Relaxed structures from a DFT study of these cases:
- the sublimation Al2(C7H16NO2)2(Me)4(s) → Al2(C7H16NO2)2(Me)4(g) (C7H16NO2 has SMILES COCCNCC(C)(C)[O-]); molecular crystal, 2 formula units per primitive cell
- the sublimation 1/2 Al2(C7H16NO2)2(Me)4(s) → AlC9H22NO2(g) (C7H16NO2 has SMILES COCCNCC(C)(C)[O-]); molecular crystal, 2 formula units per primitive cell
- solid Al2(C7H16NO2)2(Me)4 (C7H16NO2 has SMILES COCCNCC(C)(C)[O-]); molecular crystal, 2 formula units per primitive cell
- gaseous Al2(C7H16NO2)2(Me)4 (C7H16NO2 has SMILES COCCNCC(C)(C)[O-]); 2 formula units per primitive cell
- gaseous AlC9H22NO2, the monomer of Al2(C7H16NO2)2(Me)4 (C7H16NO2 has SMILES COCCNCC(C)(C)[O-]); 2 formula units per primitive cell

They can include metastable forms, forms that only their symmetry keeps from distorting, and reference structures, such as a clean host or a free molecule. Many lattices were held, and may come from another functional.

The crystal (AlC9H22NO2), relaxed in rev-vdW-DF2 with the lattice free:
{"group": "P-1", "cell": {"a": 9.42, "b": 11.637, "c": 12.661, "alpha": 63.88, "beta": 82.47, "gamma": 74.36}, "sites": [["Al", "2i", 0.1519, 0.6975, 0.3242], ["Al", "2i", 0.2086, 0.966, 0.2519], ["C", "2i", 0.0338, 0.6655, 0.2234], ["C", "2i", 0.0367, 0.2422, 0.257], ["C", "2i", 0.0884, 0.6364, 0.7976], ["C", "2i", 0.0968, 0.934, 0.6823], ["C", "2i", 0.0977, 0.052, 0.7063], ["C", "2i", 0.1467, 0.6089, 0.5002], ["C", "2i", 0.1616, 0.0066, 0.8276], ["C", "2i", 0.1865, 0.14, 0.6101], ["C", "2i", 0.2144, 0.5045, 0.978], ["C", "2i", 0.2582, 0.0757, 0.0849], ["C", "2i", 0.304, 0.9554, 0.3891], ["C", "2i", 0.3373, 0.4028, 0.3961], ["C", "2i", 0.4301, 0.7552, 0.0948], ["C", "2i", 0.4358, 0.2154, 0.763], ["C", "2i", 0.4381, 0.3004, 0.3592], ["C", "2i", 0.4408, 0.7304, 0.2233], ["C", "2i", 0.4704, 0.5821, 0.3041], ["C", "2i", 0.4801, 0.2397, 0.2], ["H", "2i", 0.0135, 0.8329, 0.845], ["H", "2i", 0.0433, 0.2148, 0.3516], ["H", "2i", 0.0508, 0.7253, 0.1284], ["H", "2i", 0.0642, 0.5493, 0.7959], ["H", "2i", 0.0649, 0.5613, 0.2369], ["H", "2i", 0.0653, 0.9692, 0.5902], ["H", "2i", 0.0717, 0.6728, 0.5378], ["H", "2i", 0.0864, 0.3122, 0.7605], ["H", "2i", 0.0978, 0.9445, 0.8992], ["H", "2i", 0.1117, 0.5151, 0.5379], ["H", "2i", 0.1417, 0.1721, 0.5229], ["H", "2i", 0.1425, 0.2642, 0.2157], ["H", "2i", 0.1581, 0.0925, 0.8438], ["H", "2i", 0.1833, 0.228, 0.6234], ["H", "2i", 0.1924, 0.4141, 0.9814], ["H", "2i", 0.1928, 0.0655, 0.0244], ["H", "2i", 0.1942, 0.6503, 0.7487], ["H", "2i", 0.2076, 0.8665, 0.6951], ["H", "2i", 0.2147, 0.496, 0.0679], ["H", "2i", 0.2234, 0.3906, 0.4061], ["H", "2i", 0.2317, 0.1823, 0.0628], ["H", "2i", 0.2568, 0.5864, 0.5365], ["H", "2i", 0.2722, 0.0449, 0.4054], ["H", "2i", 0.2772, 0.9502, 0.833], ["H", "2i", 0.2774, 0.8737, 0.4705], ["H", "2i", 0.3024, 0.0858, 0.6113], ["H", "2i", 0.32, 0.5432, 0.2291], ["H", "2i", 0.3241, 0.5155, 0.9359], ["H", "2i", 0.3288, 0.2651, 0.7882], ["H", "2i", 0.3401, 0.718, 0.0829], ["H", "2i", 0.3705, 0.3891, 0.4819], ["H", "2i", 0.3747, 0.0495, 0.0591], ["H", "2i", 0.4072, 0.8615, 0.038], ["H", "2i", 0.4112, 0.7353, 0.8261], ["H", "2i", 0.4255, 0.9321, 0.38], ["H", "2i", 0.4257, 0.2544, 0.122], ["H", "2i", 0.4306, 0.2313, 0.671], ["H", "2i", 0.431, 0.4726, 0.7267], ["H", "2i", 0.4356, 0.1994, 0.4255], ["H", "2i", 0.4456, 0.6915, 0.6499], ["H", "2i", 0.4536, 0.1091, 0.8195], ["H", "2i", 0.4651, 0.2928, 0.9345], ["H", "2i", 0.4916, 0.5661, 0.3938], ["H", "2i", 0.4965, 0.135, 0.2635], ["N", "2i", 0.0176, 0.129, 0.2413], ["N", "2i", 0.3356, 0.539, 0.3097], ["O", "2i", 0.0541, 0.8793, 0.295], ["O", "2i", 0.1017, 0.617, 0.9158], ["O", "2i", 0.3017, 0.7888, 0.2617], ["O", "2i", 0.3865, 0.3235, 0.2486]]}

A free molecule (2 Al, 18 C, 44 H, 2 N and 4 O atoms), relaxed in rev-vdW-DF2:
70
pbc="F F F"
H -3.792 -3.806 -5.102
H -4.611 -2.245 -5.459
H -5.492 -3.541 -4.58
H 3.589 5.301 3.731
H 5.286 5.055 3.191
H 4.114 5.891 2.115
H 2.45 -1.834 -1.975
H 1.624 -3.169 -2.817
H 1.653 -3.118 -1.029
H -0.725 -0.222 -3.215
H 0.201 -1.458 -4.12
H 1.045 -0.144 -3.25
H -2.398 1.45 2.326
H -1.505 2.302 3.613
H -1.302 0.538 3.396
H 0.311 3.261 0.429
H -0.537 3.925 1.859
H -1.439 3.042 0.593
H -3.142 -4.205 -2.816
H -4.809 -3.924 -2.225
H 3.317 2.921 3.994
H 4.988 2.604 3.436
H -4.095 -1.979 -0.897
H -3.105 -3.387 -0.451
H 3.479 0.644 2.967
H 4.183 1.335 1.488
H -1.009 -3.245 -2.81
H -0.749 -3.382 -1.041
H 1.087 2.675 3.333
H 1.09 0.881 3.335
H -2.227 1.52 -1.414
H -3.614 0.45 -1.146
H -3.108 1.573 0.115
H -1.707 -2.808 1.273
H -2.968 -1.702 1.839
H -1.307 -1.551 2.438
H 3.405 -1.507 1.104
H 1.836 -2.33 1.121
H 2.256 -1.218 2.419
H 1.77 1.835 -1.664
H 2.831 0.461 -1.98
H 3.321 1.693 -0.82
H -2.341 -1.279 -2.339
H 2.167 2.554 1.171
O -4.047 -2.464 -3.515
O 3.855 3.874 2.222
O 0.183 -0.865 -0.79
O -0.158 0.687 0.953
C -4.51 -3.053 -4.724
C 4.233 5.09 2.856
C 1.58 -2.505 -1.939
C 0.191 -0.835 -3.212
C -1.442 1.492 2.868
C -0.497 3.077 1.156
C -3.852 -3.421 -2.478
C 3.944 2.75 3.093
C 0.279 -1.704 -1.949
C -0.286 1.752 1.904
C -3.323 -2.677 -1.262
C 3.48 1.53 2.314
C -0.915 -2.671 -1.868
C 1.037 1.775 2.69
C -2.722 0.882 -0.655
C -1.906 -1.752 1.533
C 2.331 -1.365 1.325
C 2.45 1.112 -1.174
N -2.113 -1.886 -1.542
N 2.14 1.688 1.724
Al -1.446 -0.486 0.057
Al 1.496 0.119 0.279

A free molecule (2 Al, 18 C, 44 H, 2 N and 4 O atoms), relaxed in rev-vdW-DF2:
70
pbc="F F F"
H -3.291 -4.089 -5.233
H -4.163 -2.578 -5.666
H -5.029 -3.9 -4.81
H 3.72 6.118 2.194
H 3.107 5.561 3.79
H 4.845 5.363 3.375
H 2.658 -1.754 -1.766
H 1.953 -3.144 -2.631
H 1.864 -3.059 -0.846
H -0.505 -0.327 -3.24
H 0.53 -1.536 -4.059
H 1.258 -0.166 -3.171
H -2.612 1.394 2.119
H -1.851 2.326 3.433
H -1.552 0.568 3.289
H 0.136 3.274 0.35
H -0.832 3.941 1.701
H -1.611 2.984 0.408
H -2.755 -4.416 -2.903
H -4.465 -4.205 -2.417
H 2.91 3.178 4.117
H 4.627 2.915 3.683
H -3.926 -2.205 -1.091
H -2.897 -3.553 -0.557
H 3.232 0.879 3.179
H 4.007 1.554 1.729
H -0.669 -3.354 -2.784
H -0.515 -3.44 -0.999
H 0.737 2.808 3.319
H 0.819 1.017 3.376
H -2.199 1.369 -1.599
H -3.549 0.242 -1.386
H -3.178 1.423 -0.132
H -1.621 -2.853 1.244
H -3.002 -1.829 1.668
H -1.414 -1.541 2.399
H 3.393 -1.295 1.396
H 1.885 -2.218 1.288
H 2.111 -1.062 2.595
H 1.792 1.881 -1.587
H 2.931 0.55 -1.802
H 3.29 1.827 -0.643
H -2.123 -1.45 -2.446
H 1.969 2.679 1.241
O -3.698 -2.735 -3.69
O 3.527 4.097 2.354
O 0.275 -0.875 -0.751
O -0.253 0.7 0.923
C -4.065 -3.366 -4.91
C 3.817 5.346 2.968
C 1.821 -2.467 -1.771
C 0.436 -0.895 -3.168
C -1.699 1.498 2.722
C -0.71 3.077 1.029
C -3.52 -3.662 -2.623
C 3.602 3.006 3.267
C 0.486 -1.733 -1.881
C -0.492 1.784 1.83
C -3.101 -2.87 -1.395
C 3.242 1.743 2.499
C -0.663 -2.756 -1.853
C 0.771 1.89 2.702
C -2.711 0.73 -0.854
C -1.917 -1.808 1.454
C 2.297 -1.22 1.516
C 2.47 1.199 -1.038
N -1.916 -2.026 -1.621
N 1.941 1.827 1.816
Al -1.422 -0.555 -0.022
Al 1.467 0.196 0.375

A free molecule (1 Al, 9 C, 22 H, 1 N and 2 O atoms), relaxed in rev-vdW-DF2:
35
pbc="F F F"
H 1.016 -2.158 -3.682
H 2.548 -2.69 -2.905
H 2.562 -1.328 -4.077
H -3.613 -1.09 1.855
H -3.525 -1.428 0.102
H -3.601 0.263 0.696
H -0.006 -2.045 1.422
H -1.401 -2.827 0.617
H -1.486 -2.362 2.343
H 0.08 -0.058 -2.934
H 1.604 0.82 -3.267
H 1.893 1.389 -0.897
H 0.276 1.921 -1.417
H -1.155 -0.961 -1.131
H -1.661 0.701 -0.68
H 1.911 -0.463 2.756
H 2.724 1.038 2.259
H 1.778 0.994 3.748
H -0.895 3.307 0.617
H 0.827 3.607 0.955
H -0.36 3.658 2.261
H 0.898 -0.579 -0.01
O 1.8 -0.947 -2.164
O -1.305 0.263 1.995
C 1.987 -1.822 -3.272
C -3.197 -0.741 0.899
C -1.106 -2.063 1.355
C 1.064 0.223 -2.505
C -1.672 -0.676 1.003
C 0.904 1.037 -1.233
C -1.094 -0.185 -0.349
C 1.797 0.634 2.705
C -0.083 3.115 1.341
N 0.31 0.259 -0.122
Al 0.18 1.192 1.716

A free molecule (1 Al, 9 C, 22 H, 1 N and 2 O atoms), relaxed in rev-vdW-DF2:
35
pbc="F F F"
H 2.655 -1.185 3.86
H 2.798 0.578 3.547
H 3.239 -0.597 2.26
H -3.588 2.023 -1.406
H -3.167 0.609 -2.426
H -2.61 2.237 -2.887
H -0.021 2.576 -0.187
H -1.683 3.242 -0.131
H -0.713 3.333 -1.631
H 0.675 -2.324 2.761
H 1.472 -1.819 1.234
H -0.984 -2.101 0.887
H -1.317 -0.94 2.21
H -2.347 0.902 0.752
H -2.353 -0.458 -0.417
H 2.467 1.091 -0.444
H 3.027 -0.595 -0.516
H 2.913 0.367 -1.993
H -0.838 -2.628 -1.719
H 0.794 -3.044 -1.143
H 0.54 -2.549 -2.817
H 0.022 0.651 0.933
O 1.202 -0.302 2.638
O -0.55 0.725 -2.088
C 2.548 -0.391 3.098
C -2.803 1.57 -2.034
C -0.954 2.706 -0.761
C 0.754 -1.505 2.018
C -1.504 1.357 -1.254
C -0.603 -1.212 1.412
C -1.778 0.412 -0.059
C 2.408 0.159 -1.033
C 0.227 -2.341 -1.779
N -0.475 -0.104 0.44
Al 0.546 -0.442 -1.326
